Relaxed point defects in BiInO3 (Pna21)

Each is one defect in a periodic cell, named by the atoms that it adds and removes. Nearby atoms may have rearranged, and its site needn't be the most stable one. Unless it was free, the lattice is the bulk crystal's, which may come from another functional.

O in place of one In atom (Bi16In15O49, charge -5), loosely relaxed in r2SCAN:
80
Lattice="0 -11.2503 0 5.9649 -5.6251 8.4347 -5.9649 -5.6251 8.4347" pbc="T T T"
Bi 0.231 -10.75 0.442
In 0.035 -2.856 1.784
O 1.029 -4.806 2.011
O 1.378 -10.307 2.283
Bi 2.331 -8.478 3.494
O 0.322 -13.488 3.849
O -2.704 -11.879 3.883
O 0.365 -7.696 4.073
Bi -0.454 -5.678 4.145
Bi 2.635 -2.769 4.144
Bi -0.321 -11.212 4.171
O 1.262 -10.158 5.363
O -1.569 -9.686 5.448
O 1.203 -4.569 5.41
O -1.772 -3.861 5.477
In 0.069 -14.078 6.033
O -3.953 -13.128 6.081
O 2.063 -13.095 6.053
O -0.938 -12.226 6.092
In -2.917 -11.277 6.099
In 3.027 -11.155 6.059
In 0.119 -8.431 6.106
O -1.154 -6.595 6.058
In 2.981 -5.664 6.057
In -3.059 -5.511 6.173
O -4.058 -7.384 6.39
O 1.864 -7.357 6.665
O 2.67 -16.256 8.136
O -0.168 -14.668 8.09
O 2.606 -10.467 8.059
O -0.321 -8.992 8.108
O -3.164 -16.106 8.189
O -3.159 -10.811 8.169
Bi 0.46 -5.671 8.222
Bi 0.323 -11.227 8.403
Bi -2.65 -8.49 8.397
Bi 3.354 -8.32 8.373
Bi -2.432 -14.007 8.485
Bi -5.583 -11.52 8.612
Bi 3.634 -14.049 8.859
O 1.655 -12.658 9.42
O -1.302 -6.867 9.394
O 1.812 -7.38 9.617
O 4.734 -6.836 9.619
O -1.097 -12.398 9.748
O -4.101 -7.432 9.75
O 4.622 -12.234 9.81
O -3.938 -13.068 9.955
O 4.702 -15.5 10.12
In -2.81 -16.949 10.243
In 2.918 -16.806 10.328
O 0.664 -16.339 10.298
In 0.329 -14.161 10.289
In -2.865 -11.234 10.333
In 2.886 -11.097 10.279
In -0.001 -8.361 10.267
O -1.828 -14.969 10.379
O 0.898 -10.261 10.351
O -1.97 -9.338 10.379
O 3.96 -9.296 10.379
O 2.478 -14.642 10.73
O 0.279 -19.023 12.296
O -2.49 -17.568 12.293
O -2.694 -11.928 12.347
O 3.116 -11.647 12.332
O 0.472 -13.471 12.381
Bi 2.639 -8.415 12.617
Bi -0.298 -16.77 12.715
Bi -0.35 -11.356 12.664
Bi 2.744 -13.901 12.833
O -1.62 -15.21 13.794
O 1.201 -10.098 13.817
O -1.743 -9.595 13.779
O 1.408 -15.659 13.887
In -0.033 -19.664 14.424
O -0.922 -17.715 14.637
In 0.023 -14.09 14.636
O -0.973 -12.183 14.602
O -0.099 -19.958 16.459
O -0.161 -14.953 16.588

O in place of one In atom (Bi16In15O49, charge +2, atomic moments summing to 0.9 μB), loosely relaxed in r2SCAN:
80
Lattice="0 -11.2503 0 5.9649 -5.6251 8.4347 -5.9649 -5.6251 8.4347" pbc="T T T"
In -0.015 -2.826 1.89
O 0.905 -4.791 1.967
O 1.073 -10.529 2.143
O 0.384 -7.913 2.143
O 0.437 -7.704 3.475
O 0.363 -13.379 3.947
O -2.746 -11.893 3.921
O -2.706 -6.209 3.865
Bi 2.754 -2.893 4.03
Bi -0.297 -11.209 4.073
Bi 2.728 -8.498 4.213
Bi -0.424 -5.473 4.31
O 1.293 -10.157 5.328
O -1.675 -9.542 5.434
O 1.239 -4.462 5.444
O -1.646 -3.978 5.433
In 0.133 -13.996 6.123
In -2.899 -11.277 6.108
O 1.937 -7.519 6.077
O -0.98 -6.647 6.066
In -3.028 -5.629 6.102
In 2.985 -5.589 6.071
O -3.912 -13.193 6.189
O -0.878 -12.14 6.184
In 3.032 -11.289 6.169
In 0.043 -8.531 6.21
O -3.933 -7.541 6.215
O 2.302 -13.276 6.681
O 5.309 -14.678 7.979
O -3.158 -16.293 8.149
O 2.643 -16.08 8.072
O -0.419 -14.663 8.12
O 2.488 -10.416 8.062
O 5.669 -9.168 8.102
O -3.269 -10.693 8.188
O -0.359 -9.121 8.197
Bi -5.687 -11.267 8.359
Bi 0.274 -11.262 8.431
Bi -2.707 -8.469 8.393
Bi 3.338 -8.408 8.37
Bi 0.295 -5.634 8.435
Bi -2.555 -14.206 8.458
Bi 3.347 -14.058 8.576
Bi -5.666 -16.709 8.659
O 4.339 -12.238 9.152
O 1.701 -7.293 9.527
O 1.712 -13.003 9.576
O -4.25 -7.401 9.606
O -1.256 -6.792 9.61
O -1.301 -12.386 9.708
O 4.736 -6.679 9.701
O -4.412 -13.123 9.924
In 2.905 -16.892 10.337
O 0.877 -16.025 10.349
In -3.013 -11.237 10.347
In 2.901 -11.178 10.286
O 3.936 -9.292 10.325
In -0.007 -8.44 10.316
In -2.953 -16.972 10.374
O -1.991 -15.028 10.436
O 3.721 -14.959 10.441
In -0.011 -14.074 10.356
O 0.907 -10.371 10.404
O -2.087 -9.282 10.492
O 0.354 -19.029 12.331
O -2.611 -17.629 12.433
O 0.329 -13.511 12.369
O -2.676 -11.891 12.351
Bi 2.613 -19.656 12.673
Bi -0.269 -16.843 12.688
Bi 2.705 -14.045 12.658
Bi -0.338 -11.306 12.667
O -1.691 -9.582 13.685
O 1.308 -15.772 13.913
O -1.728 -15.189 13.874
O 1.238 -10.119 13.881
In -0.019 -19.696 14.489
In 0.044 -14.055 14.545
O -0.863 -17.708 14.639
O -1.001 -12.177 14.611

O in place of one In atom (Bi16In15O49, charge +4, atomic moments summing to 0.9 μB), loosely relaxed in r2SCAN:
80
Lattice="0 -11.2503 0 5.9649 -5.6251 8.4347 -5.9649 -5.6251 8.4347" pbc="T T T"
In -0.017 -2.821 1.905
O 0.928 -4.779 2.009
O 1.058 -10.516 2.146
O 0.39 -7.919 2.197
O 0.499 -7.662 3.536
O -2.713 -11.955 3.933
O 0.416 -13.365 3.965
Bi -0.258 -11.21 4.019
Bi 2.757 -2.858 4.142
Bi 2.749 -8.48 4.208
Bi -0.361 -5.451 4.287
O 1.276 -10.128 5.327
O -1.736 -9.446 5.276
O 1.26 -4.463 5.442
O -1.66 -3.976 5.377
In 0.099 -13.977 6.122
In -2.9 -11.302 6.078
O 1.973 -7.515 6.114
O -0.952 -6.604 6.058
In -2.979 -5.622 6.124
In 3.014 -5.608 6.106
O -3.928 -13.207 6.178
O -0.881 -12.085 6.199
In 3.045 -11.255 6.17
In 0.047 -8.493 6.165
O -3.902 -7.532 6.156
O 2.319 -13.284 6.57
O -0.459 -14.694 8.092
O 5.262 -14.705 8.064
O 2.494 -10.416 8.064
O 5.721 -9.156 8.107
O -0.416 -9.118 8.13
O -3.19 -16.286 8.157
O 2.69 -16.059 8.18
O -3.311 -10.74 8.158
Bi -5.667 -11.256 8.422
Bi 0.232 -11.254 8.388
Bi -2.722 -8.492 8.438
Bi 3.332 -8.412 8.385
Bi 0.269 -5.674 8.413
Bi -2.59 -14.19 8.471
Bi 3.314 -14.023 8.582
Bi -5.658 -16.75 8.66
O 4.325 -12.274 9.196
O 1.664 -12.992 9.459
O 1.686 -7.328 9.524
O -4.278 -7.365 9.618
O -1.282 -6.812 9.573
O -1.303 -12.407 9.678
O 4.715 -6.639 9.764
O -4.436 -13.096 9.926
O 0.816 -16.08 10.336
In -0.009 -14.104 10.292
In 2.863 -11.183 10.259
O 3.946 -9.319 10.344
In -0.025 -8.464 10.299
In -2.963 -16.96 10.361
In 2.846 -16.912 10.392
O -2 -15.014 10.447
In -2.991 -11.247 10.373
O 0.885 -10.387 10.405
O -2.101 -9.292 10.471
O 3.403 -14.837 10.771
O 3.236 -12.023 12.246
O 0.292 -19.068 12.329
O 0.595 -13.535 12.264
O -2.573 -17.576 12.427
O -2.643 -11.904 12.368
Bi -0.312 -16.908 12.63
Bi 2.586 -19.681 12.651
Bi 2.669 -14.045 12.68
Bi -0.304 -11.255 12.709
O 1.462 -15.661 13.716
O -1.635 -9.635 13.726
O -1.676 -15.167 13.848
O 1.25 -10.135 13.909
In 0.069 -14.076 14.548
In -0.009 -19.683 14.555
O -0.828 -17.683 14.65
O -0.957 -12.213 14.604

O in place of one In atom (Bi16In15O49, charge -2, atomic moments summing to 0.9 μB), loosely relaxed in r2SCAN:
80
Lattice="0 -11.2503 0 5.9649 -5.6251 8.4347 -5.9649 -5.6251 8.4347" pbc="T T T"
In -0.011 -2.774 1.816
O 0.959 -10.775 2.005
O 0.995 -4.715 1.985
O 0.637 -9.534 2.53
Bi 2.382 -8.301 3.509
O 0.292 -13.47 3.876
O -2.761 -11.919 3.909
O -2.773 -6.196 3.935
Bi 2.561 -13.99 4.19
O 0.474 -7.523 4.184
Bi -0.372 -5.57 4.197
Bi -0.412 -11.157 4.273
O -1.725 -9.531 5.427
O 1.14 -10.147 5.484
O 1.199 -4.502 5.457
O -1.817 -3.83 5.495
In 2.945 -11.137 6.047
In -0.014 -14.021 6.069
O 1.982 -13.073 6.096
In -3.039 -11.258 6.092
In 0.09 -8.367 6.134
In -2.987 -5.596 6.104
In 2.948 -5.627 6.094
O -4.037 -13.157 6.161
O -1.049 -12.147 6.177
O -4.016 -7.509 6.217
O -1.038 -6.485 6.185
O 1.857 -7.315 6.748
O 5.665 -14.794 8.02
O -3.265 -16.185 8.138
O -0.318 -14.622 8.113
O -3.204 -10.649 8.131
O 2.605 -10.507 8.094
O 5.728 -9.235 8.125
O -0.284 -9.112 8.125
O 2.735 -16.2 8.151
Bi -5.677 -5.618 8.165
Bi -2.601 -8.486 8.316
Bi 0.474 -5.591 8.314
Bi -2.581 -14.034 8.42
Bi 0.394 -11.257 8.404
Bi 3.265 -8.349 8.366
Bi -5.641 -11.352 8.582
Bi 3.582 -14.018 8.702
O -1.174 -6.789 9.49
O 4.748 -6.673 9.516
O -4.168 -7.416 9.569
O 1.766 -12.878 9.687
O -1.177 -12.365 9.685
O 4.622 -12.196 9.667
O 1.758 -7.328 9.665
O -3.943 -12.981 9.974
In -2.87 -17.006 10.166
In 2.968 -16.877 10.311
O -2.016 -15.017 10.347
In 0.065 -14.054 10.292
In -2.896 -11.156 10.295
In 2.945 -11.125 10.34
In -0.01 -8.417 10.293
O 0.936 -15.984 10.358
O 0.931 -10.328 10.393
O -2.008 -9.275 10.357
O 3.934 -9.228 10.451
O 3.82 -14.981 10.566
O -2.705 -17.493 12.247
O 0.231 -19.094 12.336
O 0.282 -13.456 12.357
O -2.719 -11.93 12.359
Bi 2.591 -19.661 12.644
Bi 2.647 -14.006 12.635
Bi -0.41 -16.841 12.656
Bi -0.354 -11.289 12.663
O -1.723 -15.21 13.74
O 1.248 -15.766 13.83
O -1.769 -9.632 13.78
O 1.153 -10.21 13.946
In -0.085 -19.685 14.473
In -0.03 -14.146 14.527
O -1.031 -17.766 14.587
O -0.98 -12.186 14.665

O in place of one In atom (Bi16In15O49, charge -4, atomic moments summing to 0.9 μB), loosely relaxed in r2SCAN:
80
Lattice="0 -11.2503 0 5.9649 -5.6251 8.4347 -5.9649 -5.6251 8.4347" pbc="T T T"
Bi 0.228 -10.774 0.43
In 0.041 -2.863 1.784
O 1.033 -4.807 2.018
O 1.365 -10.331 2.28
Bi 2.343 -8.485 3.492
O 0.329 -13.44 3.845
O -2.703 -11.876 3.885
Bi -0.309 -11.213 4.121
O 0.392 -7.68 4.086
Bi -0.412 -5.671 4.149
Bi 2.645 -2.769 4.152
O 1.235 -10.153 5.361
O -1.66 -9.578 5.407
O 1.204 -4.554 5.396
O -1.772 -3.843 5.443
In 0.056 -14.046 6.027
O -3.96 -13.122 6.075
O 2.063 -13.095 6.055
O -0.939 -12.164 6.078
In -2.925 -11.274 6.089
In 3.013 -11.152 6.062
In 0.12 -8.414 6.107
O -1.125 -6.561 6.078
In 2.983 -5.663 6.065
In -3.03 -5.495 6.168
O -4.054 -7.385 6.334
O 1.859 -7.342 6.696
O 2.682 -16.243 8.144
O -0.183 -14.653 8.073
O 2.606 -10.485 8.068
O -0.324 -9.023 8.094
O -3.18 -16.112 8.182
O -3.157 -10.806 8.162
Bi 0.466 -5.653 8.215
Bi 0.339 -11.249 8.407
Bi -2.63 -8.506 8.402
Bi 3.343 -8.335 8.391
Bi -2.441 -14.009 8.48
Bi -5.573 -11.52 8.615
Bi 3.672 -14.053 8.863
O 1.665 -12.695 9.448
O -1.275 -6.865 9.401
O 1.814 -7.382 9.636
O 4.736 -6.847 9.631
O -4.101 -7.437 9.735
O -1.101 -12.407 9.75
O 4.635 -12.24 9.813
O -3.941 -13.07 9.955
O 4.697 -15.516 10.121
In -2.814 -16.963 10.226
In 2.927 -16.82 10.329
O 0.715 -16.285 10.285
In 0.304 -14.148 10.294
In -2.861 -11.242 10.339
In 2.893 -11.124 10.29
In 0.008 -8.377 10.262
O -1.831 -14.983 10.367
O 0.912 -10.277 10.358
O -1.965 -9.344 10.369
O 3.962 -9.316 10.401
O 2.511 -14.636 10.862
O 0.263 -19.024 12.291
O -2.492 -17.56 12.289
O 3.111 -11.764 12.348
O 0.465 -13.48 12.389
O -2.691 -11.938 12.356
Bi 2.63 -19.648 12.6
Bi -0.329 -16.787 12.695
Bi -0.351 -11.342 12.678
Bi 2.67 -13.915 12.873
O -1.645 -15.212 13.781
O 1.215 -10.102 13.813
O -1.735 -9.603 13.774
O 1.416 -15.628 13.861
In -0.027 -19.66 14.418
O -0.924 -17.711 14.627
In -0.021 -14.103 14.638
O -0.965 -12.181 14.616
O -0.129 -19.968 16.453
O -0.16 -14.957 16.585

Bi in place of one O atom (Bi17In16O47, charge +1), loosely relaxed in r2SCAN:
80
Lattice="0 -11.2503 0 5.9649 -5.6251 8.4347 -5.9649 -5.6251 8.4347" pbc="T T T"
In 0.022 -8.534 1.589
In 0.043 -2.618 1.67
O 0.928 -10.431 1.842
O 1.022 -4.589 1.869
O 0.297 -13.404 3.801
Bi -0.334 -4.604 3.834
O -2.711 -11.904 3.898
O -2.422 -6.438 3.899
Bi -0.312 -7.361 4.05
Bi 2.686 -13.978 4.155
Bi 2.709 -8.494 4.208
Bi -0.389 -11.25 4.255
O 1.264 -4.367 5.327
O 1.223 -10.151 5.476
O -1.794 -9.666 5.538
O -1.688 -3.926 5.625
In 2.939 -5.618 6.042
In -2.993 -11.313 6.145
In 2.997 -11.236 6.117
O 1.977 -7.534 6.117
In -2.858 -5.694 6.139
O -3.962 -13.21 6.201
O 2.038 -13.126 6.161
O -0.972 -12.215 6.155
O -3.953 -7.569 6.163
In 0.1 -14.013 6.277
In 0.017 -8.571 6.434
O -1.303 -6.874 7.025
O 5.642 -14.777 8.001
O 2.621 -16.276 8.064
O -3.272 -16.149 8.136
O -3.236 -10.69 8.149
O 2.68 -10.606 8.124
O 5.66 -9.043 8.06
O -0.254 -14.703 8.236
Bi -5.591 -11.213 8.339
O -0.29 -9.23 8.347
Bi -5.552 -5.624 8.265
Bi 3.269 -14.133 8.38
Bi -2.594 -14.042 8.405
Bi -2.587 -8.435 8.41
Bi 3.303 -8.439 8.405
Bi 0.413 -11.354 8.541
Bi 0.261 -5.706 8.515
O 4.701 -12.367 9.406
O -4.225 -12.928 9.525
O -4.158 -7.257 9.536
O 4.687 -6.699 9.472
O 1.713 -7.372 9.647
O 1.772 -12.99 9.678
O -1.185 -12.361 9.744
O -1.196 -6.724 9.888
In 2.966 -16.904 10.273
In -3.004 -16.838 10.295
O 3.913 -15.005 10.285
In -2.965 -11.263 10.293
In 3.068 -11.303 10.272
O 4 -9.333 10.31
In 0.01 -14.096 10.364
In 0.01 -8.521 10.394
O 0.977 -16 10.506
O -2.055 -14.908 10.465
O 1.073 -10.427 10.466
O -1.992 -9.364 10.524
O -2.696 -11.967 12.326
O 0.377 -19.077 12.38
O -2.708 -17.412 12.356
O 0.307 -13.436 12.373
Bi -0.355 -16.919 12.57
Bi -0.352 -11.267 12.626
Bi 2.624 -19.679 12.706
Bi 2.546 -14.238 12.714
O -1.757 -15.128 13.791
O 1.313 -10.209 13.835
O -1.752 -9.553 13.791
O 1.217 -15.786 13.868
In -0.019 -19.713 14.476
In -0.014 -14.032 14.507
O -0.961 -17.769 14.569
O -1.003 -12.134 14.569

Bi in place of one O atom (Bi17In16O47, charge +3), loosely relaxed in r2SCAN:
80
Lattice="0 -11.2503 0 5.9649 -5.6251 8.4347 -5.9649 -5.6251 8.4347" pbc="T T T"
In 0.072 -2.602 1.566
In -0.012 -8.612 1.712
O 0.972 -10.459 1.838
O 0.996 -4.576 1.905
O 0.339 -13.358 3.704
Bi -0.479 -4.303 3.842
O -2.712 -11.916 3.89
O -2.48 -6.294 3.949
Bi 2.736 -8.561 4.079
Bi 2.693 -13.989 4.177
Bi -0.416 -11.278 4.175
Bi -0.241 -7.036 4.244
O 1.204 -4.295 5.316
O 1.281 -10.203 5.362
O -1.713 -9.649 5.494
O -1.708 -3.831 5.711
O 1.646 -7.449 5.812
In 2.876 -5.624 5.997
O -0.944 -12.176 6.122
In 3.018 -11.246 6.124
In -2.875 -5.655 6.096
O -4.002 -13.148 6.214
O 2.084 -13.136 6.183
In -2.969 -11.282 6.154
O -3.975 -7.508 6.182
O -1.063 -6.969 6.258
In 0.13 -13.958 6.368
In 0.084 -8.853 6.444
O 2.567 -16.239 8.024
O 5.618 -9.119 8.044
O -3.164 -16.218 8.12
O 5.639 -14.742 8.059
O -3.271 -10.709 8.19
O 2.711 -10.669 8.155
Bi -5.539 -5.594 8.197
O -0.298 -14.658 8.283
Bi 3.276 -14.142 8.433
O -0.275 -9.288 8.372
Bi -2.571 -8.514 8.438
Bi 3.315 -8.483 8.368
Bi -2.595 -14.082 8.483
Bi -5.594 -11.272 8.47
Bi 0.318 -5.672 8.474
Bi 0.417 -11.415 8.643
O 4.685 -6.702 9.378
O -4.124 -7.299 9.456
O 1.691 -7.343 9.558
O 4.799 -12.398 9.747
O -1.228 -6.824 9.661
O -4.263 -12.979 9.775
O 1.786 -13.012 9.752
O -1.214 -12.394 9.801
In 2.974 -16.955 10.267
In -2.965 -16.921 10.27
O 3.935 -15.06 10.328
In 3.056 -11.281 10.335
O 3.968 -9.285 10.258
O 0.969 -16.053 10.39
In 0.02 -14.127 10.411
In -2.981 -11.261 10.352
In 0.021 -8.5 10.383
O -2.021 -14.986 10.473
O 1.053 -10.419 10.507
O -2.021 -9.351 10.458
O -2.625 -17.442 12.33
O 0.337 -19.061 12.376
O 0.317 -13.467 12.401
O -2.692 -11.978 12.354
Bi -0.331 -16.896 12.637
Bi -0.368 -11.282 12.684
Bi 2.548 -19.644 12.758
Bi 2.579 -14.138 12.752
O -1.79 -15.116 13.813
O -1.758 -9.574 13.806
O 1.284 -15.741 13.876
O 1.25 -10.17 13.927
In -0.055 -19.694 14.514
In -0.016 -14.051 14.519
O -0.943 -17.742 14.593
O -1.057 -12.159 14.617

Bi in place of one O atom (Bi17In16O47, charge +5), loosely relaxed in r2SCAN:
80
Lattice="0 -11.2503 0 5.9649 -5.6251 8.4347 -5.9649 -5.6251 8.4347" pbc="T T T"
Bi 0.178 -10.137 1.54
O 0.832 -4.741 1.897
In 0.008 -2.708 1.901
In -0.502 -7.353 2.345
O -2.298 -6.429 3.634
O -2.68 -11.907 3.909
O 0.302 -13.473 4.049
O 0.375 -7.796 4.117
Bi 2.664 -14.059 4.22
Bi 2.585 -8.397 4.24
Bi -0.367 -11.296 4.417
Bi -0.122 -5.395 4.507
O -1.75 -9.601 5.449
O -1.631 -3.945 5.4
O 1.229 -10.153 5.482
O 1.305 -4.432 5.792
O -3.907 -13.258 6.147
In -3.032 -11.287 6.14
In 2.991 -11.218 6.136
O -3.923 -7.469 6.084
In -2.786 -5.605 6.062
In -0.005 -8.463 6.184
In 3.042 -5.612 6.184
In 0.026 -14.002 6.257
O 2.056 -13.127 6.331
O -1.009 -12.147 6.271
O 2.044 -7.547 6.269
O -0.884 -6.494 6.266
O -3.275 -16.273 8.141
O 2.558 -10.41 8.112
O 2.727 -16.213 8.226
O -0.44 -14.691 8.206
Bi 3.261 -13.98 8.217
O -3.252 -10.705 8.181
O -0.377 -9.136 8.186
Bi -5.599 -11.07 8.263
Bi 3.299 -8.39 8.333
Bi 0.42 -16.86 8.44
Bi -2.719 -14.101 8.526
Bi 0.257 -11.282 8.49
Bi -2.621 -8.54 8.535
O 4.514 -12.129 9.205
O 1.782 -13.004 9.538
O 1.775 -7.339 9.619
O -1.13 -6.836 9.608
O 4.992 -17.581 9.807
O -4.509 -13.047 9.761
O -1.296 -12.379 9.782
O -4.168 -7.281 9.823
In 2.944 -11.113 10.25
In -2.778 -17.017 10.269
In 2.971 -16.858 10.315
In -0.011 -14.096 10.303
In -3.139 -11.316 10.334
In 0.039 -8.481 10.321
O 1.007 -15.969 10.427
O -2.123 -15.03 10.443
O 3.957 -9.16 10.36
O 4.288 -14.864 10.479
O 0.937 -10.422 10.456
O -2.044 -9.398 10.466
O 0.3 -13.415 12.296
O 0.383 -19.189 12.355
O -2.672 -17.583 12.361
O -2.794 -11.828 12.389
Bi -0.462 -11.293 12.46
Bi 2.696 -19.619 12.567
Bi 2.651 -14.089 12.644
Bi -0.362 -17.021 12.654
O 1.267 -15.811 13.82
O -1.743 -15.303 13.79
O -1.72 -9.567 13.891
O 1.166 -10.465 14.05
In -0.049 -14.229 14.34
In 0.07 -19.786 14.506
O -1.029 -12.29 14.471
O -0.955 -17.881 14.604
Bi 0.583 -11.681 15.883
O -0.237 -20.865 16.399
O -0.175 -14.524 16.477

Bi in place of one O atom (Bi17In16O47, charge -1), loosely relaxed in r2SCAN:
80
Lattice="0 -11.2503 0 5.9649 -5.6251 8.4347 -5.9649 -5.6251 8.4347" pbc="T T T"
In -0.026 -2.781 1.848
O 0.915 -4.729 1.929
In -0.064 -8.062 1.972
Bi 0.708 -10.538 2.404
O 0.141 -13.66 3.943
O -2.691 -6.301 3.904
O -2.578 -11.875 4.004
O 0.332 -7.548 4.026
Bi 2.541 -2.792 4.15
Bi 2.654 -8.391 4.24
Bi -0.377 -5.485 4.267
Bi -0.289 -11.453 4.824
O 1.371 -9.98 5.54
O 1.216 -4.523 5.535
O -1.827 -3.923 5.524
O -1.654 -9.612 5.556
O 1.837 -13.032 6.043
In 3.042 -11.233 6.123
In 0.052 -8.333 6.148
In -3.008 -5.637 6.103
In 3.006 -5.573 6.069
In -0.045 -14.16 6.207
O -4.028 -13.172 6.175
In -3.041 -11.27 6.167
O -3.943 -7.567 6.196
O 2.059 -7.455 6.223
O -0.998 -6.47 6.202
O -1.355 -12.523 6.797
O 5.591 -14.742 7.993
O -3.319 -16.279 8.125
O 2.79 -16.227 8.133
O -3.303 -10.521 8.147
O 5.633 -9.048 8.086
Bi -5.624 -5.62 8.118
O -0.245 -14.8 8.209
O 2.689 -10.725 8.155
O -0.148 -9.019 8.167
Bi 3.345 -14.071 8.396
Bi -2.555 -14.005 8.425
Bi -5.599 -11.156 8.361
Bi -2.586 -8.436 8.395
Bi 0.364 -11.267 8.475
Bi 3.288 -8.446 8.456
Bi 0.517 -5.655 8.46
O 4.62 -6.851 9.448
O -4.206 -12.842 9.549
O 4.69 -12.274 9.533
O 1.693 -12.923 9.603
O -4.137 -7.489 9.633
O -1.092 -6.732 9.64
O -1.23 -12.362 9.729
O 1.817 -7.304 9.752
In -2.745 -16.939 10.266
In 0.049 -14.097 10.332
In 2.968 -11.259 10.325
In -3.004 -11.203 10.301
In 0.048 -8.444 10.317
In 3.125 -16.848 10.374
O 1.075 -15.999 10.41
O 3.805 -14.806 10.366
O 0.977 -10.369 10.427
O 3.931 -9.356 10.389
O -1.957 -9.331 10.36
O -1.903 -14.962 10.455
O 0.325 -19.064 12.344
O 0.396 -13.421 12.348
O -2.717 -11.784 12.318
O -2.539 -17.635 12.381
Bi -0.335 -16.895 12.643
Bi -0.373 -11.269 12.55
Bi 2.646 -19.654 12.675
Bi 2.668 -14.074 12.688
O -1.689 -15.203 13.796
O 1.209 -10.176 13.818
O -1.804 -9.5 13.785
O 1.255 -15.764 13.891
In -0.042 -19.7 14.459
In 0.002 -14.067 14.504
O -1.017 -12.186 14.482
O -0.942 -17.75 14.615

Bi in place of one O atom (Bi17In16O47, charge -3), loosely relaxed in r2SCAN:
80
Lattice="0 -11.2503 0 5.9649 -5.6251 8.4347 -5.9649 -5.6251 8.4347" pbc="T T T"
In -0.009 -2.849 1.807
O 0.966 -10.376 1.934
In -0.017 -8.453 1.994
O 0.982 -4.729 1.996
O 0.196 -13.56 3.848
Bi -0.689 -11.504 3.873
O 0.38 -7.68 3.92
Bi -0.398 -5.627 4.163
Bi 2.672 -2.91 4.268
Bi 1.599 -10.614 5.206
O -1.842 -9.528 5.411
O 1.109 -4.676 5.498
O -1.784 -3.956 5.512
O -1.149 -12.25 5.989
In 0.008 -8.442 6.015
In -0.059 -14.096 6.055
In -3.052 -11.25 6.076
O -1.036 -6.598 6.128
In -2.993 -5.619 6.118
In 2.974 -5.61 6.073
O -3.886 -13.228 6.243
O 2.111 -7.551 6.227
O -3.993 -7.488 6.183
O 1.957 -13.491 6.28
In 3.566 -11.593 6.8
O 2.703 -16.47 8.104
O -0.361 -14.666 8.125
O -3.31 -10.615 8.113
O 5.689 -9.14 8.136
O -0.374 -8.995 8.141
O -3.305 -16.253 8.166
O 5.683 -14.619 8.236
Bi -2.638 -8.417 8.346
Bi 0.367 -5.579 8.3
Bi -2.658 -14.082 8.437
Bi 3.253 -13.974 8.408
Bi 0.349 -11.128 8.421
O 2.526 -10.317 8.374
Bi 3.273 -8.27 8.423
Bi -5.604 -16.824 8.45
Bi -5.629 -11.328 8.566
O -1.256 -6.695 9.5
O 1.689 -12.786 9.587
O -1.296 -12.363 9.595
O -4.278 -7.295 9.579
O 1.665 -7.305 9.613
O -4.224 -12.946 9.701
O 4.744 -6.675 9.719
O 4.729 -12.297 9.929
O 0.969 -15.882 10.241
In 2.916 -16.808 10.253
In -0.008 -14 10.253
In -2.972 -11.203 10.283
O -2.091 -9.251 10.314
In -0.093 -8.374 10.297
In -2.979 -16.934 10.357
O -2.032 -14.99 10.433
In 2.928 -11.13 10.382
O 0.818 -10.319 10.428
O 3.928 -9.228 10.443
O 4.024 -15.035 10.682
O -2.335 -17.846 12.177
O 0.308 -19.189 12.329
O 2.815 -17.533 12.29
O 0.207 -13.386 12.27
O -2.629 -11.347 12.332
O 3.138 -11.774 12.381
Bi -0.239 -16.903 12.528
Bi 2.642 -14.064 12.634
Bi -0.341 -11.24 12.644
Bi -2.932 -13.991 12.657
Bi 2.552 -8.472 12.669
O 1.337 -15.636 13.755
O -1.498 -15.268 13.811
O 1.214 -10.135 13.987
O -1.742 -9.439 14.037
O -0.441 -17.68 14.486
O -1.004 -12.199 14.534
In 0.056 -19.704 14.619
In 0.059 -14.071 14.561

Bi in place of one O atom (Bi17In16O47, charge +2, atomic moments summing to 0.8 μB), loosely relaxed in r2SCAN:
80
Lattice="0 -11.2503 0 5.9649 -5.6251 8.4347 -5.9649 -5.6251 8.4347" pbc="T T T"
In 0.067 -2.615 1.602
In 0.03 -8.548 1.73
O 0.957 -10.448 1.849
O 1.005 -4.589 1.883
O 0.323 -13.377 3.736
Bi -0.417 -4.436 3.839
O -2.715 -11.918 3.886
O -2.473 -6.345 3.948
Bi 2.732 -8.53 4.106
Bi 2.698 -13.985 4.168
Bi -0.409 -11.277 4.179
Bi -0.264 -7.17 4.278
O 1.23 -4.317 5.317
O 1.26 -10.19 5.384
O -1.76 -9.653 5.509
O -1.698 -3.857 5.663
O 1.737 -7.471 5.888
In 2.898 -5.622 6.011
O -0.95 -12.182 6.125
In -2.977 -11.292 6.146
In 3.01 -11.239 6.119
In -2.87 -5.669 6.121
O -3.983 -13.171 6.205
O 2.073 -13.128 6.167
O -3.983 -7.531 6.172
In 0.124 -13.968 6.327
In 0.047 -8.809 6.454
O -1.145 -6.904 6.627
O 2.606 -16.265 8.041
O -3.225 -16.18 8.127
O 5.656 -14.721 8.068
O 2.698 -10.641 8.142
O 5.625 -9.091 8.053
O -3.261 -10.682 8.163
Bi -5.553 -5.58 8.245
O -0.265 -14.674 8.256
Bi -2.591 -14.059 8.435
Bi 3.306 -14.132 8.436
Bi -5.586 -11.255 8.408
O -0.29 -9.302 8.377
Bi -2.573 -8.46 8.41
Bi 3.313 -8.469 8.389
Bi 0.303 -5.692 8.459
Bi 0.429 -11.416 8.619
O 4.683 -6.706 9.429
O -4.143 -7.275 9.472
O -4.227 -12.942 9.622
O 4.744 -12.393 9.595
O 1.691 -7.365 9.586
O 1.791 -13.008 9.749
O -1.229 -6.797 9.702
O -1.197 -12.384 9.782
In -2.977 -16.888 10.275
In 2.962 -16.934 10.264
O 3.945 -15.043 10.326
In 3.063 -11.286 10.329
In -2.97 -11.249 10.314
O 3.975 -9.3 10.28
O 0.966 -16.047 10.432
In 0.017 -14.13 10.389
In 0.01 -8.51 10.387
O -2.036 -14.954 10.453
O 1.062 -10.425 10.497
O -2.018 -9.341 10.475
O -2.649 -17.435 12.329
O -2.697 -11.961 12.329
O 0.347 -19.069 12.376
O 0.298 -13.466 12.388
Bi -0.336 -16.903 12.619
Bi 2.575 -19.66 12.733
Bi 2.555 -14.164 12.733
Bi -0.365 -11.281 12.665
O -1.777 -15.131 13.81
O -1.749 -9.568 13.803
O 1.252 -15.762 13.876
O 1.27 -10.183 13.901
In -0.036 -19.705 14.508
In -0.022 -14.046 14.52
O -0.951 -17.759 14.584
O -1.053 -12.159 14.592
